Relaxed structures from a DFT study of an N vacancy near the interface of Si3N4 on Si(001)

They can include metastable forms and reference structures, such as a clean host or a free molecule. Learned potentials proposed many of the starting structures, and made any amorphous part.

A periodic cell (H18N71Si163, charge +1), relaxed in r2SCAN:
252
Lattice="11.5491 0 0 0 11.5491 0 0.5542 0.4135 28.1478" pbc="T T T"
N 6.832 3.567 0.016
Si 6.502 9.011 0.098
N 6.535 10.705 0.125
N 3.991 4.053 0.43
H 0.12 6.081 0.504
N 4.136 0.274 0.566
Si 9.761 0.459 0.704
Si 9.94 4.599 0.905
Si 9.632 8.473 1.049
Si 2.394 3.686 1.114
Si 2.517 0.031 1.213
Si 5.595 3.857 1.185
Si 2.772 7.816 1.339
Si 5.619 11.482 1.422
Si 5.155 7.879 1.559
Si 9.994 2.387 2.151
Si 2.101 5.783 2.389
Si 9.721 6.382 2.376
Si 5.85 5.85 2.5
Si 9.632 10.264 2.475
Si 2.219 1.933 2.597
Si 5.96 1.984 2.561
Si 2.143 9.724 2.587
Si 5.701 9.733 2.928
Si 8.031 2.197 3.672
Si 0.137 6.099 3.713
Si 0.189 2.192 3.758
Si 7.837 6.066 3.772
Si 0.081 9.931 3.77
Si 3.952 5.825 3.901
Si 7.815 9.902 3.939
Si 4.086 1.981 3.998
Si 3.825 9.782 4.22
Si 0.157 4.138 5.098
Si 7.909 4.092 5.099
Si 0.141 7.973 5.141
Si 0.151 0.275 5.179
Si 7.873 0.323 5.204
Si 7.84 7.926 5.218
Si 4.014 3.955 5.281
Si 3.935 7.751 5.322
Si 3.976 0.183 5.465
Si 5.995 4.047 6.537
Si 9.805 4.087 6.504
Si 9.785 7.894 6.546
Si 9.79 0.221 6.58
Si 2.038 4.059 6.551
Si 2 7.878 6.605
Si 5.923 7.874 6.586
Si 1.994 0.237 6.675
Si 5.987 0.232 6.657
Si 9.793 2.18 7.907
Si 2.037 5.958 7.944
Si 5.954 5.954 7.932
Si 9.794 5.977 7.92
Si 5.954 9.796 7.95
Si 9.786 9.807 7.933
Si 2.019 2.182 7.976
Si 5.956 2.175 7.97
Si 2.05 9.8 7.959
Si 3.989 2.174 9.283
Si 7.891 2.171 9.303
Si 11.668 2.171 9.339
Si 3.996 5.975 9.263
Si 7.869 5.965 9.293
Si 11.694 5.953 9.32
Si 4.005 9.797 9.285
Si 7.865 9.768 9.319
Si 11.698 9.77 9.333
Si 4.003 0.201 10.58
Si 7.876 0.203 10.589
Si 11.702 0.192 10.613
Si 3.986 4.09 10.663
Si 7.867 4.085 10.7
Si 11.702 4.082 10.727
Si 7.856 7.839 10.713
Si 11.712 7.837 10.724
Si 4.004 7.864 10.675
Si 2.092 0.211 11.943
Si 5.936 0.23 11.909
Si 5.902 4.095 12.025
Si 9.784 11.678 11.951
Si 2.1 4.091 12.079
Si 9.785 4.082 12.075
Si 2.107 7.841 12.096
Si 5.906 7.838 12.077
Si 9.781 7.794 12.081
Si 9.804 2.065 13.244
Si 2.139 2.11 13.332
Si 5.876 2.134 13.294
Si 9.78 9.759 13.336
Si 2.065 9.857 13.314
Si 5.967 9.872 13.261
Si 5.875 5.921 13.539
Si 2.133 5.942 13.579
Si 9.79 5.93 13.571
Si 7.854 2.022 14.502
Si 11.724 2.015 14.574
Si 4.039 10.009 14.558
Si 7.851 9.729 14.666
Si 11.695 9.768 14.692
Si 4.02 2.189 14.77
Si 7.804 5.85 14.901
Si 11.753 5.925 14.96
Si 4.022 5.928 15.091
Si 7.85 11.719 15.893
Si 7.885 3.743 16.048
Si 4.12 8.211 15.971
Si 11.641 11.709 16
Si 4.012 0.27 16.101
Si 11.719 3.79 16.066
Si 7.754 7.858 16.148
Si 11.827 7.968 16.227
Si 4.006 3.809 16.539
H 9.596 9.77 17.159
Si 9.681 0.665 17.261
Si 9.81 3.144 17.261
Si 9.732 8.277 17.3
Si 2.345 8.659 17.377
Si 6.031 11.705 17.351
Si 1.998 11.759 17.372
Si 5.899 8.54 17.475
Si 6.191 3.226 17.602
Si 1.823 3.308 17.681
N 6.088 10.149 18.166
N 2.122 10.218 18.256
N 1.641 1.635 18.429
N 6.289 1.555 18.417
N 2.753 7.451 18.574
N 5.651 7.444 18.814
N 9.833 3.983 18.861
N 6.689 4.334 18.913
N 1.358 4.507 18.913
H 6.373 6.73 18.875
H 11.574 7.199 18.906
H 6.851 10.117 18.852
N 4.04 5.138 19.415
Si 4.162 6.875 19.434
N 11.156 9.857 19.419
Si 9.946 11.12 19.365
Si 1.344 7.332 19.551
Si 9.859 8.675 19.609
Si 8.256 4.046 19.652
Si 11.357 4.231 19.742
Si 1.26 10.103 19.78
Si 0.791 1.361 19.966
Si 5.408 4.33 20.137
N 8.789 10.039 20.13
N 10.696 0.841 20.181
Si 6.441 1.687 20.159
Si 2.496 4.874 20.221
H 10.066 1.617 20.356
N 7.864 2.583 20.589
N 0.535 2.896 20.629
N 1.612 8.706 20.632
N 5.168 2.73 20.673
N 1.624 11.534 20.727
N 1.687 6.271 20.803
H 6.249 8.816 20.88
N 9.395 7.742 21.026
N 8.42 5.01 21.081
N 4.068 7.195 21.225
N 10.968 5.017 21.276
H 3.938 9.704 21.27
N 5.956 0.537 21.447
N 5.82 5.157 21.587
H 6.58 5.822 21.556
Si 2.447 7.591 21.629
Si 8.424 9.197 21.62
Si 9.617 6.106 21.683
N 6.68 9.223 21.712
N 3.149 4.356 21.754
Si 11.268 3.422 22.018
Si 8.342 3.539 21.982
Si 4.94 1.828 22.12
N 3.998 10.291 22.107
Si 2.618 11.581 22.126
Si 4.332 5.71 22.171
N 3.228 1.598 22.256
Si 5.839 10.594 22.304
N 9.816 2.705 22.371
H 11.66 8.718 22.613
Si 2.535 3.1 22.761
H 11.029 11.508 22.846
N 0.861 3.025 23.193
N 2.407 8.091 23.243
N 8.97 9.51 23.266
N 9.347 6.403 23.411
N 11.416 8.132 23.397
Si 3.228 9.508 23.583
N 8.051 3.793 23.697
H 0.799 5.095 23.737
N 2.143 10.881 23.656
N 5.485 2.037 23.782
N 1.573 5.731 23.805
N 8.272 0.94 23.881
Si 9.174 2.405 23.924
N 4.307 5.89 23.861
Si 9.811 8.067 23.916
N 10.909 11.444 23.857
N 6.121 10.844 24.004
Si 1.157 7.338 24.145
Si 9.247 11.053 24.219
N 3.112 3.441 24.316
Si 6.636 0.912 24.45
Si 8.441 5.313 24.477
Si 2.937 5.112 24.628
N 4.462 8.87 24.562
Si 0.846 11.371 24.753
Si 0.515 2.778 24.856
N 7.096 6.292 24.885
H 4.237 7.933 24.872
Si 5.551 5.63 24.987
N 10.353 2.532 25.081
Si 4.5 2.772 25.051
Si 5.66 9.794 25.318
N 1.244 1.371 25.501
N 9.94 8.334 25.642
N 5.217 4.147 25.776
N 11.973 4.236 25.832
N 0.912 7.304 25.862
N 8.837 10.854 25.903
N 9.128 4.873 26.017
N 0.649 10.282 26.041
N 6.591 1.038 26.183
Si 10.373 3.762 26.246
N 3.933 1.69 26.261
N 2.814 5.359 26.348
N 6.971 8.867 26.288
Si 6.78 7.093 26.425
Si 11.556 8.683 26.392
Si 8.764 9.251 26.427
N 5.187 6.559 26.489
N 4.803 10.577 26.538
Si 1.122 5.636 26.592
H 3.923 10.143 26.786
Si 2.296 1.651 26.873
Si 8.012 0.435 27.046
Si 5.058 0.638 27.011
Si 4.394 5.116 27.017
H 10.417 3.293 27.629
Si 8.571 5.1 27.667
N 7.778 6.6 27.68
Si 12.031 10.917 27.704
N 9.048 1.395 27.879
N 2.039 11.818 27.945
H 7.725 3.012 28.13
N 11.9 5.684 28.127
H 8.321 7.333 28.126
H 2.94 8.375 28.051
N 8.767 9.036 28.137
N 11.503 9.177 28.072

A periodic cell (H18N71Si163, charge +2, net moment 1 μB), relaxed in r2SCAN:
252
Lattice="11.5491 0 0 0 11.5491 0 0.5542 0.4135 28.1478" pbc="T T T"
N 6.852 3.589 0.015
N 11.464 5.141 0.055
Si 6.499 9.028 0.069
N 6.529 10.723 0.103
N 4.145 0.296 0.538
N 3.997 4.162 0.509
H 0.24 5.957 0.57
Si 9.771 0.448 0.686
Si 9.964 4.577 0.922
Si 9.629 8.477 1.039
Si 2.514 0.093 1.137
Si 5.658 3.909 1.209
Si 2.818 7.979 1.354
Si 5.626 11.511 1.402
Si 2.607 4.073 1.532
Si 5.183 7.931 1.571
Si 9.966 2.384 2.15
Si 9.737 6.395 2.361
Si 2.137 2.03 2.498
Si 5.892 5.909 2.513
Si 9.637 10.274 2.464
Si 5.957 2.014 2.555
Si 2.125 6.088 2.571
Si 2.146 9.856 2.61
Si 5.721 9.785 2.932
Si 8.019 2.22 3.681
Si 0.155 2.242 3.76
Si 7.87 6.104 3.789
Si 0.096 6.168 3.782
Si 11.622 9.98 3.777
Si 4.048 2.058 3.945
Si 7.83 9.94 3.943
Si 4.039 5.911 3.979
Si 3.844 9.854 4.222
Si 7.91 4.122 5.103
Si 0.153 4.177 5.115
Si 0.144 0.322 5.185
Si 7.874 0.356 5.211
Si 0.128 8.044 5.181
Si 7.853 7.969 5.227
Si 4.009 3.996 5.292
Si 3.953 0.262 5.445
Si 3.954 7.846 5.366
Si 5.997 4.077 6.543
Si 9.798 4.122 6.517
Si 5.974 0.29 6.641
Si 9.786 0.265 6.591
Si 2.034 4.095 6.562
Si 2 7.919 6.623
Si 5.945 7.924 6.609
Si 9.778 7.946 6.577
Si 1.985 0.278 6.678
Si 9.792 2.217 7.921
Si 5.95 5.988 7.936
Si 9.79 6.012 7.931
Si 2.017 2.215 7.986
Si 5.957 2.211 7.98
Si 2.036 5.993 7.954
Si 2.049 9.842 7.97
Si 5.946 9.854 7.952
Si 9.78 9.856 7.953
Si 3.988 2.201 9.29
Si 7.889 2.2 9.315
Si 11.668 2.2 9.35
Si 3.995 6.001 9.27
Si 7.864 5.993 9.299
Si 11.692 5.979 9.327
Si 4.002 9.828 9.293
Si 7.856 9.813 9.327
Si 11.697 9.802 9.343
Si 4.001 0.228 10.589
Si 7.871 0.235 10.605
Si 11.701 0.219 10.624
Si 3.984 4.114 10.669
Si 7.864 4.112 10.708
Si 11.701 4.108 10.735
Si 4.001 7.889 10.679
Si 7.847 7.87 10.711
Si 11.709 7.863 10.729
Si 5.931 0.25 11.92
Si 2.091 0.228 11.951
Si 5.899 4.112 12.032
Si 9.783 11.696 11.959
Si 2.099 4.108 12.085
Si 9.783 4.1 12.08
Si 9.774 7.813 12.079
Si 2.104 7.857 12.1
Si 5.902 7.856 12.081
Si 9.801 2.082 13.25
Si 2.136 2.126 13.338
Si 5.872 2.151 13.303
Si 9.777 9.772 13.34
Si 2.061 9.87 13.318
Si 5.963 9.886 13.266
Si 5.871 5.935 13.542
Si 9.785 5.947 13.571
Si 2.13 5.956 13.583
Si 7.85 2.029 14.505
Si 11.721 2.02 14.578
Si 4.035 10.012 14.562
Si 7.847 9.733 14.667
Si 11.692 9.771 14.694
Si 4.016 2.195 14.775
Si 7.8 5.857 14.902
Si 11.748 5.93 14.959
Si 4.019 5.933 15.094
Si 7.848 11.721 15.891
Si 7.881 3.749 16.05
Si 4.117 8.211 15.973
Si 11.638 11.709 16.001
Si 4.008 0.271 16.101
Si 11.715 3.794 16.067
Si 7.748 7.861 16.15
Si 11.825 7.967 16.226
Si 4.002 3.812 16.542
H 9.591 9.766 17.165
Si 9.677 0.66 17.262
Si 9.806 3.141 17.259
Si 9.728 8.272 17.296
Si 6.027 11.701 17.346
Si 2.342 8.648 17.379
Si 1.996 11.749 17.371
Si 5.893 8.537 17.479
Si 6.186 3.224 17.599
Si 1.82 3.301 17.677
N 6.084 10.148 18.166
N 2.12 10.206 18.255
N 1.638 1.627 18.425
N 6.285 1.552 18.41
N 2.749 7.438 18.578
N 5.643 7.439 18.82
H 6.852 10.117 18.848
N 9.828 3.971 18.862
N 6.684 4.325 18.916
N 1.354 4.496 18.913
H 6.373 6.733 18.888
H 11.568 7.184 18.909
N 4.036 5.124 19.422
Si 4.158 6.861 19.438
N 11.154 9.839 19.418
Si 9.944 11.104 19.363
Si 1.339 7.314 19.553
Si 9.859 8.657 19.605
Si 8.25 4.031 19.651
Si 11.353 4.218 19.738
Si 1.257 10.083 19.777
Si 0.788 1.348 19.958
Si 6.434 1.673 20.15
Si 5.404 4.314 20.139
N 8.789 10.019 20.129
N 10.694 0.824 20.183
Si 2.491 4.853 20.224
H 10.063 1.602 20.344
N 7.855 2.566 20.587
N 0.533 2.882 20.625
N 1.608 8.688 20.64
N 5.157 2.713 20.665
N 1.621 11.519 20.715
N 1.68 6.25 20.806
H 6.241 8.795 20.863
N 9.393 7.719 21.021
N 8.411 4.991 21.083
N 4.064 7.17 21.236
H 3.939 9.674 21.247
N 10.963 5.001 21.274
N 5.947 0.517 21.436
N 5.816 5.13 21.598
H 6.57 5.802 21.564
Si 2.441 7.564 21.63
Si 8.414 9.167 21.608
Si 9.61 6.084 21.674
N 6.671 9.198 21.698
N 3.142 4.332 21.762
Si 11.261 3.407 22.01
Si 8.333 3.521 21.979
Si 4.933 1.809 22.107
N 3.997 10.256 22.088
Si 2.616 11.549 22.107
Si 4.327 5.683 22.181
N 3.225 1.566 22.263
Si 5.831 10.569 22.284
N 9.811 2.69 22.367
H 11.662 8.67 22.619
Si 2.528 3.07 22.761
H 10.987 11.471 22.784
N 0.853 3.012 23.189
N 2.403 8.035 23.254
N 8.945 9.467 23.264
N 9.337 6.376 23.405
N 11.412 8.104 23.418
Si 3.224 9.462 23.559
N 2.125 10.816 23.614
N 8.047 3.765 23.702
H 0.806 5.037 23.73
N 5.494 2.034 23.765
N 1.566 5.683 23.834
N 10.88 11.393 23.796
N 8.265 0.909 23.851
Si 9.168 2.374 23.911
N 4.307 5.842 23.879
Si 9.798 8.034 23.91
N 6.106 10.825 23.99
Si 1.147 7.29 24.156
Si 9.226 11.016 24.186
N 3.107 3.399 24.323
Si 6.634 0.893 24.421
Si 8.443 5.286 24.473
Si 2.936 5.065 24.641
N 4.458 8.845 24.555
Si 0.809 11.284 24.678
Si 0.501 2.724 24.84
N 7.094 6.251 24.902
H 4.235 7.91 24.873
Si 4.508 2.742 25.04
Si 5.549 5.589 25.007
N 10.341 2.485 25.082
Si 5.659 9.768 25.3
N 1.225 1.275 25.399
N 9.922 8.291 25.641
N 5.201 4.111 25.822
N 11.98 4.16 25.859
N 0.887 7.239 25.881
N 8.841 10.835 25.882
N 9.151 4.858 26.012
N 0.623 10.225 25.999
N 6.606 1.028 26.156
N 3.947 1.603 26.199
Si 10.366 3.713 26.247
N 6.972 8.85 26.284
N 2.809 5.299 26.375
Si 6.78 7.074 26.426
Si 11.537 8.632 26.381
Si 8.764 9.235 26.413
N 5.184 6.539 26.499
Si 1.123 5.572 26.604
N 4.831 10.527 26.56
Si 2.303 1.486 26.717
H 3.913 10.146 26.745
Si 8.027 0.429 27.017
Si 5.093 0.601 26.988
Si 4.384 5.111 27.041
H 10.38 3.276 27.641
Si 8.606 5.112 27.656
N 7.79 6.599 27.683
Si 12.028 10.869 27.662
N 9.061 1.382 27.862
N 2.063 11.731 27.875
H 7.718 3.026 28.122
H 8.32 7.345 28.123
H 2.928 8.386 28.079
N 8.763 9.048 28.129
N 11.498 9.15 28.057

A periodic cell (H18N71Si163, charge -1), relaxed in r2SCAN:
252
Lattice="11.5491 0 0 0 11.5491 0 0.5542 0.4135 28.1478" pbc="T T T"
H 7.341 2.547 0.048
N 7.004 3.518 0.07
Si 6.573 8.947 0.054
N 6.526 10.632 0.092
N 0.116 4.312 0.353
N 4.157 0.245 0.537
N 4.201 4.01 0.516
Si 9.707 0.413 0.804
Si 10.012 4.382 0.995
Si 9.744 8.439 0.959
H 0.75 4.675 1.065
Si 2.517 0.147 1.164
Si 5.793 3.833 1.263
Si 2.889 7.971 1.356
Si 5.638 11.434 1.395
Si 5.258 7.865 1.587
Si 3.179 4.04 1.948
Si 9.862 2.307 2.279
Si 9.869 6.329 2.297
Si 2.161 2.048 2.511
Si 9.653 10.176 2.486
Si 5.974 1.925 2.59
Si 5.941 5.842 2.564
Si 2.245 6.079 2.57
Si 2.205 9.855 2.6
Si 5.745 9.726 2.942
Si 7.982 2.14 3.785
Si 0.175 2.206 3.76
Si 7.963 6.081 3.757
Si 0.196 6.156 3.759
Si 0.126 9.949 3.78
Si 4.035 2.035 3.952
Si 4.076 5.93 4.014
Si 7.849 9.886 3.968
Si 3.881 9.838 4.252
Si 7.936 4.109 5.119
Si 0.196 4.16 5.107
Si 0.186 0.295 5.197
Si 7.904 7.92 5.245
Si 0.185 8.014 5.187
Si 7.903 0.284 5.278
Si 4.04 3.985 5.281
Si 4.02 7.846 5.422
Si 4.021 0.242 5.471
Si 9.838 4.106 6.515
Si 9.836 0.228 6.621
Si 2.077 4.082 6.569
Si 6.013 4.077 6.556
Si 2.048 7.917 6.647
Si 6.002 7.927 6.649
Si 9.832 7.93 6.588
Si 6.009 0.241 6.699
Si 2.037 0.251 6.687
Si 9.829 2.201 7.926
Si 9.823 5.995 7.94
Si 2.05 2.199 7.985
Si 5.996 2.2 7.987
Si 2.059 5.981 7.963
Si 5.977 5.979 7.955
Si 2.074 9.83 7.995
Si 6.008 9.829 8.01
Si 9.822 9.829 7.986
Si 4.02 2.191 9.293
Si 7.924 2.195 9.325
Si 4.017 5.994 9.284
Si 7.894 5.988 9.313
Si 11.72 5.973 9.342
Si 4.034 9.81 9.313
Si 11.703 2.19 9.357
Si 7.906 9.804 9.377
Si 11.731 9.793 9.379
Si 4.028 0.221 10.598
Si 7.906 0.238 10.631
Si 11.721 0.219 10.646
Si 4.007 4.104 10.679
Si 7.891 4.107 10.721
Si 11.725 4.099 10.747
Si 4.019 7.878 10.702
Si 7.88 7.857 10.745
Si 11.733 7.853 10.756
Si 5.954 0.253 11.931
Si 2.115 0.231 11.963
Si 5.92 4.111 12.043
Si 9.808 11.708 11.989
Si 2.121 4.105 12.098
Si 9.806 4.099 12.098
Si 9.801 7.808 12.113
Si 2.125 7.853 12.125
Si 5.923 7.853 12.1
Si 9.81 2.09 13.281
Si 5.882 2.152 13.317
Si 2.078 9.875 13.33
Si 5.978 9.891 13.277
Si 2.15 2.126 13.355
Si 9.798 9.779 13.359
Si 5.884 5.934 13.56
Si 9.807 5.942 13.599
Si 2.145 5.951 13.604
Si 7.852 2.035 14.531
Si 11.733 2.034 14.598
Si 4.049 10.027 14.575
Si 7.861 9.746 14.677
Si 11.712 9.787 14.714
Si 4.026 2.204 14.794
Si 7.811 5.857 14.92
Si 11.766 5.934 14.989
Si 4.029 5.936 15.117
Si 7.847 11.726 15.918
Si 4.122 8.224 15.979
Si 11.643 11.729 16.021
Si 4.01 0.283 16.123
Si 7.86 3.753 16.077
Si 11.717 3.798 16.098
Si 7.764 7.873 16.149
Si 11.843 7.983 16.244
Si 3.992 3.812 16.572
H 9.61 9.789 17.135
Si 9.679 0.677 17.282
Si 9.791 3.153 17.271
Si 9.74 8.299 17.297
Si 2.36 8.671 17.401
Si 6.025 11.7 17.377
Si 1.992 11.779 17.4
Si 5.903 8.53 17.477
Si 6.162 3.223 17.637
Si 1.807 3.304 17.725
N 6.072 10.137 18.182
N 2.112 10.236 18.262
N 6.273 1.551 18.438
N 1.629 1.633 18.477
N 2.769 7.429 18.561
H 6.383 6.681 18.834
N 5.65 7.381 18.761
N 9.797 3.993 18.859
N 6.638 4.334 18.944
N 1.336 4.52 18.93
H 11.582 7.176 18.897
H 6.809 10.105 18.898
N 4.015 5.088 19.437
Si 4.176 6.822 19.424
N 11.13 9.872 19.429
Si 9.923 11.137 19.394
Si 1.349 7.322 19.546
Si 9.823 8.694 19.601
Si 8.218 4.056 19.656
Si 11.326 4.239 19.738
Si 1.24 10.13 19.79
Si 0.777 1.354 20.039
N 8.748 10.054 20.115
N 10.666 0.849 20.223
Si 6.409 1.669 20.196
Si 5.362 4.288 20.194
Si 2.466 4.878 20.261
H 10.045 1.63 20.41
N 7.816 2.603 20.593
N 0.493 2.913 20.634
N 1.623 8.717 20.568
N 5.097 2.685 20.685
N 1.733 6.312 20.816
H 4.011 10.229 20.83
N 1.584 11.518 20.792
N 9.3 7.734 20.966
H 6.138 8.652 20.979
N 8.38 5.034 21.071
N 10.942 5.056 21.245
N 4.147 7.141 21.202
N 5.979 0.526 21.466
Si 2.568 7.693 21.542
H 6.494 5.776 21.629
Si 8.347 9.176 21.584
N 5.765 5.075 21.683
Si 9.588 6.128 21.667
N 6.62 9.182 21.703
N 3.076 4.349 21.809
N 3.988 10.351 21.845
Si 11.238 3.482 22.02
Si 8.286 3.573 21.973
Si 4.877 1.758 22.129
Si 4.263 5.668 22.243
Si 2.653 11.428 22.203
N 3.163 1.535 22.341
N 9.775 2.76 22.347
Si 5.697 10.533 22.261
H 11.622 8.691 22.516
H 10.978 11.475 22.721
Si 2.498 3.07 22.824
N 11.316 7.899 23.071
N 2.409 7.981 23.138
N 0.81 3.052 23.188
N 8.951 9.475 23.217
N 9.271 6.38 23.396
N 7.979 3.769 23.685
N 2.084 10.744 23.744
N 10.864 11.439 23.733
N 8.211 0.888 23.799
N 5.455 1.992 23.772
Si 9.815 8.034 23.83
Si 9.082 2.364 23.856
N 4.198 5.881 23.956
Si 1.105 7.358 23.981
N 6.043 10.775 23.974
Si 9.208 11.023 24.144
N 1.346 5.729 24.244
H 4.437 7.856 24.266
Si 2.671 9.184 24.307
Si 6.586 0.833 24.407
N 3.105 3.464 24.351
Si 8.389 5.286 24.464
N 4.307 8.774 24.681
Si 0.771 11.446 24.681
Si 11.942 2.667 24.782
Si 2.824 5.099 24.827
H 0.614 5.249 24.772
N 7.045 6.259 24.887
N 10.245 2.438 25.029
Si 4.504 2.755 25.038
Si 5.502 5.584 25.029
N 1.304 1.387 25.337
N 1.411 8.406 25.339
Si 5.559 9.728 25.276
N 10.094 8.356 25.552
N 5.302 4.068 25.788
N 8.792 10.795 25.821
N 11.945 3.938 25.944
N 9.155 4.851 25.969
N 6.581 0.98 26.146
N 11.86 10.693 26.1
Si 10.289 3.631 26.232
N 3.935 1.688 26.256
N 6.977 8.797 26.282
Si 11.662 9.015 26.262
Si 8.812 9.187 26.348
Si 6.764 7.028 26.451
N 4.744 10.555 26.494
N 2.846 5.028 26.588
N 5.182 6.456 26.564
Si 2.27 1.696 26.75
Si 5.042 0.609 26.974
H 4.047 10.013 26.988
Si 7.995 11.906 27.004
Si 4.495 4.963 27.102
Si 1.561 4.003 27.205
H 10.136 3.134 27.592
Si 8.689 5.074 27.654
N 7.839 6.548 27.664
Si 11.992 11.084 27.78
N 9.038 1.263 27.888
N 2.017 11.929 27.911
N 11.611 9.259 28.014
H 8.37 7.3 28.092
H 3.022 8.421 28.074
N 8.852 8.998 28.062
